Relaxed structures: Cmcm CaPtO3(001) on P-3m1 HfSe2(0001)

4 cells of CaPtO3(001) on 5 of HfSe2(0001), with [100] along [1-100]; the film is strained by +3.5% and −4.7% in the plane and +1.3% along its normal. The learned potential PET-MAD placed the film on the substrate, for up to three pairs of terminations. DFT then relaxed up to 6 Å on each side of the interface, with the rest of the substrate held and the rest of the film rigid, and the same atoms of each slab alone.

The interface (24 Ca, 20 Hf, 72 O, 24 Pt and 40 Se atoms), relaxed in r2SCAN+rVV10:
180
Lattice="0 6.5034 0 -9.3869 -3.2517 0 0 0 60.48" pbc="T T F"
Se -7.512 -2.169 6.89
Se -5.635 1.083 6.89
Se -1.88 1.083 6.89
Se -3.757 4.334 6.89
Se -0.003 4.334 6.89
Hf -7.514 -0.006 8.444
Hf -3.759 -0.006 8.444
Hf -5.636 3.245 8.444
Hf -1.881 3.245 8.444
Hf -0.004 6.497 8.444
Se -5.634 -1.082 9.995
Se -7.511 2.17 9.995
Se -3.756 2.17 9.995
Se -0.002 2.17 9.995
Se -1.879 5.422 9.995
Se -7.51 -2.168 13.101
Se -5.632 1.084 13.101
Se -1.877 1.084 13.101
Se -3.755 4.336 13.101
Se 0 4.336 13.101
Hf -7.51 0 14.656
Hf -3.755 0 14.656
Hf 0 0 14.656
Hf -5.632 3.252 14.656
Hf -1.877 3.252 14.656
Se -5.632 -1.084 16.211
Se -7.51 2.168 16.211
Se -3.755 2.168 16.211
Se 0 2.168 16.211
Se -1.877 5.419 16.211
Se -7.51 -2.168 19.291
Se -5.632 1.084 19.291
Se -1.877 1.084 19.291
Se -3.755 4.336 19.291
Se 0 4.336 19.291
Hf -7.51 0 20.846
Hf -3.755 0 20.846
Hf 0 0 20.846
Hf -5.632 3.252 20.846
Hf -1.877 3.252 20.846
Se -5.632 -1.084 22.401
Se -7.51 2.168 22.401
Se -3.755 2.168 22.401
Se 0 2.168 22.401
Se -1.877 5.419 22.401
Se -7.504 -2.155 25.52
Se -9.374 1.111 25.498
Se -5.626 1.108 25.518
Se -1.87 1.093 25.499
Se -3.76 4.379 25.496
Hf -1.884 3.281 27.033
Hf -7.505 0.022 27.051
Hf -3.735 0.033 27.074
Hf -0.013 0.012 27.073
Hf -5.618 3.275 27.062
Se -9.374 -1.058 28.591
Se -5.622 -1.07 28.632
Se -3.74 2.21 28.615
Se -1.873 5.436 28.647
Se -7.502 2.186 28.654
O -8.011 -0.659 31.145
O -3.378 0.907 31.14
Ca -6.11 0.589 31.287
Ca -1.481 2.175 31.326
O -5.027 -0.784 32.727
O -0.322 0.843 32.702
O -5.04 2.405 32.707
O -0.34 4.029 32.7
Pt -8.488 -0.801 33.01
Pt -3.81 0.818 33.029
Pt -8.553 2.461 33.065
Pt -3.868 4.091 33.077
O -7.3 0.85 33.331
O -2.615 2.473 33.34
O -7.329 -2.459 33.365
O -2.642 -0.835 33.374
Ca -6.187 2.39 34.829
Ca -1.483 4.016 34.828
O -9.275 -0.853 34.907
Ca -6.205 -0.829 34.871
O -4.589 0.776 34.919
Ca -1.503 0.797 34.869
O -9.317 2.399 34.916
O -4.632 4.019 34.923
O -7.303 -2.479 36.406
O -2.61 -0.854 36.405
O -7.306 0.777 36.402
O -2.612 2.403 36.402
Pt -8.516 2.402 36.746
Pt -3.822 4.028 36.746
Pt -8.53 -0.85 36.751
Pt -3.836 0.776 36.753
O -5.048 -0.849 37.086
O -0.355 0.777 37.086
O -5.048 2.403 37.086
O -0.355 4.029 37.086
O -7.759 -0.866 38.605
Ca -6.174 0.758 38.606
O -3.066 0.76 38.605
O -7.759 2.386 38.605
Ca -1.481 2.384 38.606
Ca -6.174 4.01 38.606
O -3.066 4.012 38.605
Ca -1.481 5.636 38.606
O -5.052 -0.853 40.126
O -0.358 0.773 40.126
O -5.052 2.399 40.126
O -0.358 4.025 40.126
Pt -8.524 -0.859 40.468
Pt -3.83 0.767 40.468
Pt -8.524 2.393 40.468
Pt -3.83 4.019 40.468
O -7.303 -2.49 40.812
O -2.61 -0.864 40.812
O -7.303 0.762 40.812
O -2.61 2.388 40.812
O -9.286 -0.846 42.331
Ca -6.179 -0.847 42.332
O -4.593 0.78 42.331
Ca -1.486 0.779 42.332
O -9.286 2.406 42.331
Ca -6.179 2.405 42.332
O -4.593 4.032 42.331
Ca -1.486 4.03 42.332
O -7.3 -2.486 43.855
O -2.606 -0.86 43.855
O -7.3 0.766 43.855
O -2.606 2.392 43.855
Pt -8.521 -0.855 44.195
Pt -3.827 0.771 44.195
Pt -8.521 2.396 44.195
Pt -3.827 4.022 44.195
O -5.048 -0.849 44.539
O -0.355 0.777 44.539
O -5.048 2.403 44.539
O -0.355 4.029 44.539
O -7.759 -0.866 46.058
Ca -6.174 0.758 46.059
O -3.066 0.76 46.058
O -7.759 2.386 46.058
Ca -1.481 2.384 46.059
Ca -6.174 4.01 46.059
O -3.066 4.012 46.058
Ca -1.481 5.636 46.059
O -5.052 -0.853 47.58
O -0.358 0.773 47.58
O -5.052 2.399 47.58
O -0.358 4.025 47.58
Pt -8.524 -0.859 47.922
Pt -3.83 0.767 47.922
Pt -8.524 2.393 47.922
Pt -3.83 4.019 47.922
O -7.302 0.765 48.248
O -2.609 2.391 48.248
O -7.306 -2.481 48.26
O -2.613 -0.855 48.26
O -9.329 -0.851 49.748
O -4.636 0.775 49.748
Ca -6.193 -0.872 49.833
Ca -1.499 0.754 49.833
O -9.272 2.391 49.759
Ca -6.215 2.417 49.782
O -4.578 4.017 49.759
Ca -1.522 4.043 49.782
O -7.342 0.773 51.291
O -2.648 2.398 51.291
O -7.318 -2.42 51.362
O -2.624 -0.794 51.362
Pt -8.576 -0.819 51.603
Pt -3.883 0.806 51.603
Pt -8.507 2.428 51.658
Pt -3.813 4.054 51.658
O -5.034 2.432 51.929
O -0.34 4.058 51.929
O -5.052 -0.863 51.958
O -0.359 0.763 51.958
Ca -6.147 3.713 53.345
Ca -1.454 5.338 53.345
O -8.108 2.569 53.583
O -3.415 4.195 53.583

The strained slab of Cmcm CaPtO3(001) alone (24 Ca, 72 O and 24 Pt atoms), relaxed in r2SCAN+rVV10:
120
Lattice="0 6.5034 0 -9.3869 -3.2517 0 0 0 35.84" pbc="T T F"
O -8.058 -0.6 6.689
O -3.365 1.026 6.689
Ca -6.144 0.597 6.939
Ca -1.451 2.222 6.939
O -5.008 -0.756 8.285
O -0.314 0.87 8.285
O -5.036 2.435 8.295
O -0.342 4.061 8.295
Pt -8.488 -0.769 8.589
Pt -3.794 0.857 8.589
Pt -8.546 2.495 8.653
Pt -3.853 4.121 8.653
O -7.318 -2.429 8.927
O -2.625 -0.803 8.927
O -7.299 0.876 8.927
O -2.606 2.502 8.927
Ca -6.17 2.412 10.418
Ca -1.476 4.038 10.418
O -9.264 -0.835 10.488
Ca -6.193 -0.808 10.453
O -4.571 0.791 10.488
Ca -1.499 0.818 10.453
O -9.315 2.419 10.507
O -4.622 4.045 10.508
O -7.295 -2.458 11.983
O -2.602 -0.832 11.983
O -7.296 0.8 11.984
O -2.602 2.426 11.984
Pt -8.519 -0.829 12.332
Pt -3.825 0.797 12.332
Pt -8.508 2.424 12.329
Pt -3.814 4.05 12.329
O -5.039 -0.826 12.668
O -0.345 0.8 12.668
O -5.039 2.426 12.668
O -0.345 4.051 12.668
O -7.749 -0.843 14.187
Ca -6.165 0.781 14.188
O -3.056 0.783 14.187
O -7.749 2.409 14.187
Ca -1.471 2.406 14.188
Ca -6.165 4.032 14.188
O -3.056 4.034 14.187
Ca -1.471 5.658 14.188
O -5.042 -0.83 15.709
O -0.349 0.795 15.709
O -5.042 2.421 15.709
O -0.349 4.047 15.709
Pt -8.514 -0.837 16.051
Pt -3.821 0.789 16.051
Pt -8.514 2.415 16.051
Pt -3.821 4.041 16.051
O -7.294 -2.467 16.394
O -2.6 -0.841 16.394
O -7.294 0.785 16.394
O -2.6 2.41 16.394
O -9.276 -0.823 17.914
Ca -6.169 -0.825 17.914
O -4.583 0.802 17.914
Ca -1.476 0.801 17.914
O -9.276 2.428 17.914
Ca -6.169 2.427 17.914
O -4.583 4.054 17.914
Ca -1.476 4.053 17.914
O -7.29 -2.463 19.437
O -2.596 -0.838 19.437
O -7.29 0.788 19.437
O -2.596 2.414 19.437
Pt -8.511 -0.833 19.777
Pt -3.817 0.793 19.777
Pt -8.511 2.419 19.777
Pt -3.817 4.045 19.777
O -5.039 -0.826 20.121
O -0.345 0.8 20.121
O -5.039 2.426 20.121
O -0.345 4.051 20.121
O -7.749 -0.843 21.64
Ca -6.165 0.781 21.642
O -3.056 0.783 21.64
O -7.749 2.409 21.64
Ca -1.471 2.406 21.642
Ca -6.165 4.032 21.642
O -3.056 4.034 21.64
Ca -1.471 5.658 21.642
O -5.042 -0.83 23.162
O -0.349 0.795 23.162
O -5.042 2.421 23.162
O -0.349 4.047 23.162
Pt -8.514 -0.837 23.504
Pt -3.821 0.789 23.504
Pt -8.514 2.415 23.504
Pt -3.821 4.041 23.504
O -7.296 -2.458 23.843
O -2.603 -0.833 23.843
O -7.293 0.788 23.83
O -2.599 2.414 23.83
O -9.319 -0.828 25.331
O -4.626 0.798 25.331
O -9.262 2.413 25.341
O -4.568 4.039 25.341
Ca -6.183 -0.849 25.415
Ca -1.49 0.777 25.415
Ca -6.206 2.439 25.365
Ca -1.512 4.065 25.365
O -7.308 -2.397 26.944
O -2.614 -0.771 26.944
O -7.332 0.795 26.873
O -2.638 2.421 26.873
Pt -8.567 -0.797 27.186
Pt -3.873 0.829 27.186
Pt -8.497 2.451 27.241
Pt -3.804 4.077 27.241
O -5.043 -0.84 27.54
O -0.349 0.785 27.54
O -5.024 2.455 27.512
O -0.331 4.081 27.512
Ca -6.138 3.735 28.928
Ca -1.444 5.361 28.928
O -8.099 2.592 29.165
O -3.405 4.218 29.165
